Relaxed surfaces of La2MoO6 (I41/acd)

Miller indices refer to the conventional cell with roughly a = 5.8 Å, c = 32.4 Å. A slab's termination, or an adsorbate's site, needn't be the most stable one. Unless it was free, the lattice is the bulk crystal's, which may come from another functional.

A (001) slab with H added as an adsorbate (1 H, 8 La, 4 Mo and 24 O atoms, net moment 1 μB), relaxed in r2SCAN+U with the first 11 atoms held:
37
Lattice="5.7977 0 0 0 5.7977 0 0 0 31.7128" pbc="T T F"
O 0.315 1.125 5.28
Mo 0.361 1.086 6.971
O 4.625 0.536 7.741
O 0.886 2.633 7.731
O 1.542 5.72 7.664
La 2.865 1.389 9.349
La 0.054 4.38 9.341
O 4.36 2.916 10.473
O 4.306 0.011 10.628
O 1.471 2.902 10.621
O 1.421 5.789 10.616
La 5.773 1.477 11.813
La 2.91 4.334 11.831
O 3.867 2.428 13.447
O 1.92 0.484 13.504
O 0.959 3.394 13.461
O 4.818 5.337 13.476
Mo 2.906 1.464 14.61
Mo 5.788 4.357 14.599
O 1.931 2.431 15.738
O 4.804 3.366 15.703
O 0.954 5.326 15.744
O 3.865 0.496 15.763
La 5.784 1.441 17.397
La 2.9 4.385 17.37
O 4.295 2.907 18.529
O 1.48 0.02 18.574
O 1.422 2.919 18.663
O 4.359 0.005 18.758
La 2.893 1.525 19.866
La 0.032 4.326 19.889
O 4.713 2.509 21.326
O 0.987 0.272 21.478
O 1.543 3.057 21.708
Mo 0.192 1.638 22.37
H 2.097 3.495 22.361
O 5.24 1.235 23.842

A (001) slab with H added as an adsorbate (1 H, 8 La, 4 Mo and 24 O atoms, net moment 1 μB), relaxed in r2SCAN+U with the first 11 atoms held:
37
Lattice="5.7977 0 0 0 5.7977 0 0 0 31.7128" pbc="T T F"
O 0.315 1.125 5.28
Mo 0.361 1.086 6.971
O 4.625 0.536 7.741
O 0.886 2.633 7.731
O 1.542 5.72 7.664
La 2.865 1.389 9.349
La 0.054 4.38 9.341
O 4.36 2.916 10.473
O 4.306 0.011 10.628
O 1.471 2.902 10.621
O 1.421 5.789 10.616
La 5.773 1.473 11.815
La 2.908 4.331 11.834
O 3.872 2.417 13.445
O 1.92 0.459 13.495
O 0.923 3.399 13.452
O 4.792 5.338 13.5
Mo 2.918 1.429 14.599
Mo 5.761 4.337 14.61
O 1.924 2.403 15.685
O 4.787 3.341 15.726
O 3.858 0.472 15.786
O 0.944 5.297 15.75
La 5.763 1.382 17.401
La 2.89 4.352 17.379
O 1.434 2.879 18.519
O 4.305 2.847 18.616
O 4.321 5.746 18.686
O 1.444 5.775 18.691
La 2.837 1.509 19.83
La 5.786 4.248 19.895
O 1.232 2.604 21.328
O 5.577 0.033 21.744
O 4.33 2.811 21.694
H 3.649 3.076 22.326
Mo 0.043 1.658 22.473
O 0.595 1.834 24.064

A (001) slab with H added as an adsorbate (1 H, 8 La, 4 Mo and 24 O atoms, net moment 1 μB), relaxed in r2SCAN+U with the first 11 atoms held:
37
Lattice="5.7977 0 0 0 5.7977 0 0 0 31.7128" pbc="T T F"
O 0.315 1.125 5.28
Mo 0.361 1.086 6.971
O 4.625 0.536 7.741
O 0.886 2.633 7.731
O 1.542 5.72 7.664
La 2.865 1.389 9.349
La 0.054 4.38 9.341
O 4.36 2.916 10.473
O 4.306 0.011 10.628
O 1.471 2.902 10.621
O 1.421 5.789 10.616
La 5.771 1.473 11.812
La 2.908 4.33 11.831
O 3.862 2.415 13.427
O 0.931 3.396 13.45
O 1.914 0.456 13.503
O 4.802 5.339 13.489
Mo 2.912 1.441 14.594
Mo 5.773 4.347 14.603
O 1.923 2.412 15.693
O 4.788 3.348 15.697
O 3.861 0.484 15.768
O 0.948 5.302 15.76
La 5.782 1.386 17.395
La 2.881 4.372 17.369
O 1.436 2.903 18.531
O 4.315 2.864 18.56
O 1.444 5.78 18.706
O 4.336 5.754 18.682
La 5.744 4.232 19.847
La 2.849 1.532 19.854
O 1.021 2.232 21.266
O 4.172 3.028 21.577
O 5.05 0.086 21.803
H 4.522 5.33 22.394
Mo 5.391 1.98 22.458
O 0.104 2.245 24.05

A (001) slab with H added as an adsorbate (1 H, 8 La, 4 Mo and 24 O atoms, net moment 1 μB), relaxed in r2SCAN+U with the first 11 atoms held:
37
Lattice="5.7977 0 0 0 5.7977 0 0 0 31.7128" pbc="T T F"
O 0.315 1.125 5.28
Mo 0.361 1.086 6.971
O 4.625 0.536 7.741
O 0.886 2.633 7.731
O 1.542 5.72 7.664
La 2.865 1.389 9.349
La 0.054 4.38 9.341
O 4.36 2.916 10.473
O 4.306 0.011 10.628
O 1.471 2.902 10.621
O 1.421 5.789 10.616
La 5.773 1.476 11.813
La 2.911 4.333 11.831
O 3.864 2.424 13.437
O 1.914 0.464 13.502
O 0.946 3.403 13.457
O 4.818 5.345 13.492
Mo 2.908 1.453 14.598
Mo 5.792 4.362 14.609
O 1.925 2.426 15.704
O 4.803 3.369 15.705
O 3.864 0.501 15.764
O 0.963 5.322 15.768
La 5.794 1.41 17.399
La 2.889 4.389 17.372
O 1.448 2.928 18.538
O 4.326 2.884 18.574
O 1.455 0.006 18.711
O 4.345 5.775 18.665
La 5.749 4.256 19.85
La 2.861 1.543 19.861
O 0.987 2.226 21.248
O 4.176 3.106 21.602
O 4.881 0.162 21.734
H 4.402 5.364 22.327
Mo 5.365 2.005 22.458
O 0.13 2.245 24.037

A (001) slab with H added as an adsorbate (1 H, 8 La, 4 Mo and 24 O atoms, net moment 1 μB), relaxed in r2SCAN+U with the first 11 atoms held:
37
Lattice="5.7977 0 0 0 5.7977 0 0 0 31.7128" pbc="T T F"
O 0.315 1.125 5.28
Mo 0.361 1.086 6.971
O 4.625 0.536 7.741
O 0.886 2.633 7.731
O 1.542 5.72 7.664
La 2.865 1.389 9.349
La 0.054 4.38 9.341
O 4.36 2.916 10.473
O 4.306 0.011 10.628
O 1.471 2.902 10.621
O 1.421 5.789 10.616
La 5.773 1.476 11.813
La 2.912 4.333 11.831
O 1.925 0.487 13.5
O 3.871 2.431 13.451
O 0.961 3.393 13.46
O 4.82 5.337 13.476
Mo 2.908 1.465 14.61
Mo 5.79 4.356 14.599
O 1.933 2.432 15.738
O 4.808 3.366 15.708
O 0.959 5.326 15.736
O 3.867 0.497 15.764
La 5.782 1.448 17.397
La 2.913 4.38 17.373
O 4.308 2.912 18.549
O 1.483 0.017 18.558
O 1.424 2.922 18.663
O 4.366 0.007 18.762
La 2.877 1.517 19.874
La 0.047 4.343 19.888
O 1.041 0.325 21.402
O 4.672 2.52 21.389
O 1.563 3.025 21.703
Mo 0.164 1.627 22.345
H 2.078 3.516 22.351
O 5.273 0.971 23.754

A (001) slab with H added as an adsorbate (1 H, 8 La, 4 Mo and 24 O atoms, net moment 1 μB), relaxed in r2SCAN+U with the first 11 atoms held:
37
Lattice="5.7977 0 0 0 5.7977 0 0 0 31.7128" pbc="T T F"
O 0.315 1.125 5.28
Mo 0.361 1.086 6.971
O 4.625 0.536 7.741
O 0.886 2.633 7.731
O 1.542 5.72 7.664
La 2.865 1.389 9.349
La 0.054 4.38 9.341
O 4.36 2.916 10.473
O 4.306 0.011 10.628
O 1.471 2.902 10.621
O 1.421 5.789 10.616
La 5.773 1.474 11.815
La 2.912 4.331 11.833
O 3.856 2.414 13.43
O 1.911 0.465 13.501
O 0.968 3.379 13.482
O 4.832 5.327 13.48
Mo 2.899 1.456 14.598
Mo 0.002 4.356 14.612
O 3.872 0.488 15.729
O 1.924 2.422 15.731
O 4.808 3.369 15.707
O 0.961 5.312 15.782
La 0.021 1.427 17.394
La 2.873 4.37 17.379
O 1.443 2.924 18.592
O 4.331 2.877 18.577
O 4.354 5.763 18.586
O 1.458 0.017 18.751
La 2.936 1.513 19.87
La 5.727 4.307 19.864
O 4.782 0.256 21.498
O 1.201 2.436 21.507
O 4.334 2.923 21.493
Mo 5.495 1.746 22.238
O 5.778 1.451 24.103
H 5.299 1.927 24.786

A (001) slab (8 La, 4 Mo and 24 O atoms), relaxed in r2SCAN+U with the first 11 atoms held:
36
Lattice="5.7977 0 0 0 5.7977 0 0 0 31.7128" pbc="T T F"
O 0.315 1.125 5.28
Mo 0.361 1.086 6.971
O 4.625 0.536 7.741
O 0.886 2.633 7.731
O 1.542 5.72 7.664
La 2.865 1.389 9.349
La 0.054 4.38 9.341
O 4.36 2.916 10.473
O 4.306 0.011 10.628
O 1.471 2.902 10.621
O 1.421 5.789 10.616
La 5.774 1.474 11.815
La 2.912 4.331 11.833
O 3.86 2.414 13.432
O 1.915 0.464 13.498
O 0.97 3.379 13.482
O 4.832 5.326 13.48
Mo 2.902 1.452 14.597
Mo 0.003 4.355 14.613
O 3.876 0.485 15.728
O 1.928 2.418 15.73
O 4.812 3.368 15.711
O 0.965 5.312 15.779
La 0.024 1.428 17.395
La 2.88 4.364 17.377
O 1.451 2.925 18.591
O 4.338 2.873 18.593
O 4.358 5.756 18.583
O 1.464 0.015 18.735
La 2.93 1.506 19.87
La 5.734 4.317 19.862
O 4.877 0.277 21.466
O 1.183 2.327 21.484
O 4.27 2.993 21.544
Mo 5.43 1.808 22.24
O 5.464 1.759 23.931
